Relaxed structures from a DFT study of a vacancy of O in HfO2 (P21/c)

They can include metastable forms and reference structures, such as a clean host or a free molecule. Learned potentials proposed many of the starting structures, and made any amorphous part.

A periodic cell (Hf48O95, charge +2), relaxed in r2SCAN:
143
Lattice="-4.2421 10.3633 -5.2226 4.2421 10.3633 5.2226 11.0983 -5.1817 -5.2226" pbc="T T T"
Hf 7.742 7.568 -8.917
O 6.178 6.431 -7.954
O 6.676 3.924 -7.725
O 6.657 9.102 -7.723
O 8.479 1.727 -7.006
O 3.371 6.893 -7.04
O 8.492 6.914 -7.024
Hf 5.104 2.815 -6.748
Hf -0.037 7.991 -6.742
Hf 5.088 7.982 -6.746
Hf 7.287 0.208 -6.304
Hf 2.201 5.403 -6.312
Hf 7.315 5.4 -6.316
Hf 2.191 10.577 -6.309
Hf 7.325 10.572 -6.313
O 9.021 -0.875 -6.052
O 3.918 4.307 -6.028
O 9.048 4.335 -6.041
O -1.237 9.493 -6.038
O 3.907 9.478 -6.024
O 9.052 9.523 -6.045
O 5.757 11.702 -5.354
O 10.847 -3.851 -5.347
O 5.728 1.342 -5.327
O 10.801 1.296 -5.338
O 0.619 6.514 -5.334
O 5.745 6.53 -5.336
O 10.895 6.496 -5.326
O 0.624 11.699 -5.324
O 10.873 11.673 -5.283
O 6.241 3.856 -5.109
O 1.09 9.034 -5.112
O 6.251 9.052 -5.124
O 8.09 11.268 -4.467
O 8.029 0.844 -4.406
O 8.052 6.049 -4.409
O 2.955 6.077 -4.434
O -2.186 11.241 -4.435
O 2.944 11.245 -4.422
Hf 9.72 -0.277 -4.153
Hf 4.673 4.982 -4.141
Hf 9.756 4.969 -4.133
Hf 9.775 10.123 -4.116
Hf -0.459 10.155 -4.135
Hf 4.66 10.158 -4.142
Hf 9.777 15.337 -4.143
Hf 11.771 2.277 -3.738
Hf 6.867 2.372 -3.699
Hf 11.997 7.543 -3.679
Hf 1.765 7.559 -3.702
Hf 6.874 7.563 -3.7
Hf 1.755 12.726 -3.69
Hf 6.887 12.749 -3.718
Hf 12.006 12.725 -3.666
O 8.583 -1.762 -3.429
O 8.615 3.437 -3.426
O 3.498 3.493 -3.391
O -1.626 8.639 -3.419
O 8.593 8.639 -3.42
O 3.451 8.702 -3.366
O 3.473 13.818 -3.412
O 8.618 13.819 -3.445
O -1.648 13.854 -3.406
O 10.375 1.215 -2.735
O 5.296 1.261 -2.715
O 5.301 6.447 -2.721
O 10.418 6.416 -2.715
O 0.191 6.452 -2.72
O 0.186 11.622 -2.716
O 5.319 11.627 -2.736
O 10.418 11.599 -2.709
O 5.275 16.807 -2.72
O 5.774 -1.263 -2.501
O 0.69 3.949 -2.503
O 5.808 3.932 -2.49
O 10.933 3.891 -2.515
O 0.683 9.115 -2.486
O 5.796 9.109 -2.513
O 10.918 9.08 -2.498
O 0.688 14.284 -2.491
O 5.802 14.297 -2.516
O 12.753 1.804 -1.934
O 2.519 1.734 -1.787
O 7.61 1.723 -1.797
O 2.526 6.874 -1.842
O 7.611 6.909 -1.797
O 12.728 6.916 -1.784
O 2.529 12.024 -1.765
O 7.637 12.088 -1.832
O 2.443 17.306 -1.789
Hf 4.234 13.186 -1.554
Hf -0.886 2.812 -1.532
Hf 4.239 2.821 -1.499
Hf 9.306 2.819 -1.505
Hf -0.904 7.991 -1.536
Hf 4.228 7.981 -1.525
Hf 9.343 7.97 -1.517
Hf -0.882 13.166 -1.52
Hf 1.319 0.241 -1.079
Hf 1.333 5.412 -1.098
Hf 6.433 5.406 -1.086
Hf 11.564 5.382 -1.093
Hf 1.32 10.542 -1.063
Hf 6.494 10.573 -1.123
Hf 1.347 15.733 -1.077
O 13.294 4.291 -0.882
O 3.031 4.32 -0.779
O 8.149 4.321 -0.803
O 8.184 9.501 -0.818
O 3.065 14.687 -0.827
O 2.971 9.336 -0.609
O 4.861 6.526 -0.101
O 9.977 6.505 -0.108
O 4.877 11.701 -0.131
O 0.244 3.847 0.11
O 5.348 3.853 0.131
O 10.467 3.852 0.102
O 0.234 8.983 0.125
O 10.465 9.022 0.118
O 5.4 9.052 0.085
O 0.245 14.195 0.122
O 5.37 14.202 0.102
O 0.266 19.375 0.11
O 12.291 6.022 0.798
O 7.165 6.055 0.825
O 2.095 6.196 0.779
O 7.178 11.249 0.794
O 2.071 16.386 0.829
O 2.051 11.095 0.92
Hf 3.914 10.315 0.99
Hf 3.773 4.975 1.097
Hf 8.897 4.971 1.091
Hf 8.897 10.151 1.098
Hf 3.804 15.329 1.088
Hf 5.986 7.548 1.513
Hf 11.098 7.535 1.519
Hf 6.061 12.784 1.538
O 7.668 8.673 1.817
O 2.643 13.771 1.766
O 4.39 6.439 2.526
O 4.49 11.654 2.499
O 4.569 9.071 2.596
Hf 3.386 7.888 3.842

A periodic cell (Hf48O95, charge +1, net moment 1 μB), relaxed in r2SCAN:
143
Lattice="-4.2421 10.3633 -5.2226 4.2421 10.3633 5.2226 11.0983 -5.1817 -5.2226" pbc="T T T"
Hf 7.745 7.562 -8.919
O 6.176 6.434 -7.951
O 6.671 3.926 -7.723
O 6.661 9.109 -7.721
O 8.481 1.732 -7.012
O 3.371 6.902 -7.031
O 8.487 6.914 -7.021
Hf 5.099 2.811 -6.748
Hf -0.027 7.992 -6.744
Hf 5.092 7.988 -6.746
Hf 7.301 0.216 -6.308
Hf 2.199 5.401 -6.313
Hf 7.314 5.4 -6.312
Hf 2.195 10.579 -6.31
Hf 7.318 10.58 -6.311
O 9.034 -0.857 -6.044
O 3.92 4.314 -6.034
O 9.045 4.329 -6.037
O -1.217 9.497 -6.039
O 3.914 9.489 -6.029
O 9.042 9.512 -6.039
O 10.849 -3.845 -5.34
O 5.733 1.339 -5.331
O 10.84 1.325 -5.331
O 0.621 6.513 -5.335
O 5.742 6.523 -5.337
O 10.872 6.511 -5.33
O 0.624 11.697 -5.33
O 5.745 11.701 -5.341
O 10.856 11.691 -5.319
O 6.236 3.851 -5.11
O 1.103 9.03 -5.112
O 6.239 9.039 -5.114
O 8.042 0.857 -4.407
O 8.05 6.047 -4.409
O 2.943 6.059 -4.423
O -2.184 11.233 -4.42
O 2.939 11.234 -4.414
O 8.064 11.243 -4.432
Hf 9.752 -0.238 -4.141
Hf 4.664 4.972 -4.139
Hf 9.766 4.968 -4.131
Hf 9.773 10.137 -4.126
Hf -0.459 10.151 -4.135
Hf 4.66 10.15 -4.136
Hf 9.777 15.333 -4.14
Hf 11.903 2.337 -3.71
Hf 6.872 2.374 -3.698
Hf 1.762 7.557 -3.701
Hf 6.875 7.559 -3.7
Hf 11.991 7.553 -3.688
Hf 1.758 12.73 -3.693
Hf 6.88 12.743 -3.705
Hf 11.997 12.734 -3.684
O 8.594 -1.742 -3.43
O 8.605 3.45 -3.423
O 3.489 3.471 -3.409
O -1.626 8.636 -3.421
O 8.597 8.638 -3.421
O 3.468 8.667 -3.395
O -1.639 13.839 -3.415
O 3.48 13.815 -3.414
O 8.609 13.816 -3.44
O 10.413 1.247 -2.73
O 5.299 1.259 -2.72
O 0.188 6.445 -2.721
O 5.302 6.441 -2.725
O 10.416 6.43 -2.718
O 0.185 11.621 -2.72
O 5.307 11.621 -2.722
O 10.418 11.611 -2.718
O 5.29 16.804 -2.722
O 5.786 -1.259 -2.5
O 0.686 3.941 -2.501
O 5.8 3.928 -2.495
O 10.921 3.914 -2.505
O 0.683 9.112 -2.49
O 5.794 9.107 -2.5
O 10.914 9.097 -2.498
O 0.685 14.29 -2.495
O 5.798 14.292 -2.506
O 12.739 1.761 -1.854
O 2.505 1.729 -1.792
O 7.614 1.724 -1.799
O 2.513 6.89 -1.823
O 7.613 6.909 -1.797
O 12.721 6.927 -1.784
O 2.51 12.058 -1.776
O 7.621 12.09 -1.81
O 2.471 17.292 -1.793
Hf -0.889 2.814 -1.525
Hf 4.229 2.813 -1.512
Hf 9.325 2.814 -1.515
Hf -0.895 7.99 -1.526
Hf 4.225 7.981 -1.522
Hf 9.339 7.982 -1.519
Hf -0.887 13.171 -1.521
Hf 4.225 13.174 -1.534
Hf 1.317 0.226 -1.086
Hf 1.33 5.407 -1.091
Hf 6.439 5.399 -1.09
Hf 11.559 5.395 -1.094
Hf 1.318 10.561 -1.072
Hf 6.461 10.576 -1.099
Hf 1.334 15.751 -1.082
O 13.295 4.316 -0.865
O 3.04 4.317 -0.795
O 8.159 4.317 -0.806
O 8.169 9.501 -0.814
O 3.055 14.686 -0.82
O 3.006 9.417 -0.709
O 4.871 6.515 -0.112
O 9.98 6.512 -0.109
O 4.848 11.676 -0.105
O 5.357 3.846 0.121
O 10.474 3.849 0.108
O 0.248 3.852 0.114
O 0.248 9.011 0.125
O 5.373 9.032 0.107
O 10.47 9.027 0.115
O 0.245 14.205 0.117
O 5.362 14.196 0.105
O 0.257 19.386 0.112
O 7.174 6.046 0.82
O 12.292 6.03 0.806
O 2.097 6.131 0.795
O 7.173 11.236 0.805
O 2.063 16.396 0.822
O 2.048 11.15 0.881
Hf 3.786 4.967 1.09
Hf 8.902 4.965 1.091
Hf 8.9 10.149 1.093
Hf 3.846 10.22 1.056
Hf 3.794 15.329 1.087
Hf 6 7.547 1.516
Hf 11.111 7.546 1.52
Hf 6.027 12.758 1.533
O 7.699 8.654 1.808
O 2.629 13.794 1.781
O 4.412 6.446 2.504
O 4.452 11.643 2.501
O 4.763 9.11 2.673
Hf 3.368 7.943 3.761

A periodic cell (Hf48O95), relaxed in r2SCAN:
143
Lattice="-4.2421 10.3633 -5.2226 4.2421 10.3633 5.2226 11.0983 -5.1817 -5.2226" pbc="T T T"
Hf 7.745 7.56 -8.921
O 6.175 6.439 -7.945
O 6.667 3.928 -7.721
O 6.667 9.106 -7.719
O 8.466 1.738 -7.012
O 3.37 6.91 -7.022
O 8.488 6.908 -7.025
Hf 5.095 2.809 -6.747
Hf -0.022 7.99 -6.739
Hf 5.095 7.987 -6.743
Hf 7.306 0.22 -6.311
Hf 2.196 5.4 -6.311
Hf 7.319 5.402 -6.306
Hf 2.194 10.58 -6.304
Hf 7.31 10.579 -6.309
O 9.044 -0.845 -6.04
O 3.92 4.321 -6.037
O 9.053 4.323 -6.033
O -1.191 9.507 -6.036
O 3.918 9.498 -6.032
O 9.037 9.501 -6.039
O 10.853 -3.838 -5.333
O 5.735 1.336 -5.333
O 10.878 1.389 -5.323
O 0.624 6.518 -5.332
O 5.732 6.514 -5.336
O 10.855 6.495 -5.332
O 0.624 11.7 -5.334
O 5.736 11.698 -5.335
O 10.85 11.697 -5.336
O 6.233 3.846 -5.11
O 1.111 9.031 -5.087
O 6.231 9.025 -5.11
O 8.046 0.862 -4.405
O 2.934 6.047 -4.409
O 8.047 6.05 -4.421
O -2.18 11.229 -4.411
O 2.933 11.224 -4.403
O 8.045 11.22 -4.406
Hf 9.766 -0.218 -4.13
Hf 9.787 4.948 -4.134
Hf 4.659 4.965 -4.136
Hf -0.464 10.147 -4.125
Hf 4.659 10.145 -4.133
Hf 9.773 10.145 -4.134
Hf 9.773 15.33 -4.134
Hf 6.871 2.374 -3.698
Hf 11.974 2.376 -3.703
Hf 1.76 7.55 -3.688
Hf 6.88 7.55 -3.701
Hf 11.989 7.551 -3.695
Hf 1.762 12.74 -3.701
Hf 6.875 12.737 -3.703
Hf 11.988 12.739 -3.697
O 8.6 -1.727 -3.426
O 3.486 3.451 -3.427
O 8.594 3.45 -3.423
O -1.631 8.639 -3.429
O 3.48 8.639 -3.417
O 8.601 8.634 -3.424
O -1.624 13.813 -3.424
O 3.489 13.815 -3.427
O 8.6 13.816 -3.429
O 5.302 1.253 -2.722
O 10.41 1.252 -2.723
O 0.191 6.43 -2.719
O 5.304 6.437 -2.724
O 10.422 6.441 -2.716
O 0.191 11.619 -2.725
O 5.302 11.62 -2.724
O 10.409 11.619 -2.725
O 5.3 16.8 -2.722
O 5.794 -1.258 -2.489
O 0.687 3.924 -2.497
O 5.795 3.925 -2.499
O 10.921 3.93 -2.538
O 5.795 9.109 -2.498
O 10.911 9.11 -2.498
O 0.683 14.29 -2.497
O 5.8 14.291 -2.505
O 0.676 9.099 -2.441
O 2.498 1.729 -1.798
O 7.61 1.728 -1.791
O 12.712 1.74 -1.789
O 2.509 6.901 -1.799
O 7.614 6.909 -1.798
O 12.728 6.919 -1.79
O 2.495 12.103 -1.791
O 7.611 12.095 -1.799
O 2.496 17.276 -1.794
Hf -0.887 2.813 -1.523
Hf 4.223 2.806 -1.523
Hf 9.335 2.805 -1.531
Hf -0.897 7.992 -1.505
Hf 4.227 7.99 -1.522
Hf 9.338 7.988 -1.524
Hf -0.887 13.166 -1.522
Hf 4.227 13.174 -1.524
Hf 1.324 0.218 -1.088
Hf 1.333 5.401 -1.085
Hf 6.44 5.397 -1.088
Hf 11.555 5.403 -1.091
Hf 1.331 10.586 -1.087
Hf 6.44 10.582 -1.088
Hf 1.325 15.762 -1.086
O 3.051 4.318 -0.814
O 8.165 4.318 -0.815
O 13.28 4.328 -0.82
O 3.037 9.489 -0.803
O 8.164 9.502 -0.813
O 3.053 14.688 -0.815
O 4.869 6.516 -0.111
O 9.98 6.517 -0.11
O 4.863 11.697 -0.113
O 5.362 3.847 0.112
O 10.479 3.845 0.096
O 0.245 3.86 0.115
O 5.359 9.028 0.112
O 10.473 9.028 0.117
O 0.245 14.199 0.112
O 5.361 14.21 0.111
O 0.244 19.393 0.111
O 2.064 6.038 0.817
O 7.178 6.042 0.815
O 12.289 6.045 0.812
O 2.059 11.217 0.821
O 7.175 11.223 0.815
O 2.059 16.403 0.82
Hf 3.787 4.966 1.09
Hf 8.903 4.964 1.084
Hf 3.787 10.142 1.091
Hf 8.899 10.145 1.09
Hf 3.788 15.328 1.091
Hf 6.004 7.554 1.524
Hf 11.114 7.554 1.525
Hf 6.002 12.737 1.524
O 2.607 8.632 1.791
O 7.728 8.633 1.8
O 2.617 13.813 1.796
O 4.429 6.438 2.5
O 4.429 11.618 2.5
O 4.921 9.107 2.722
Hf 3.345 7.988 3.697
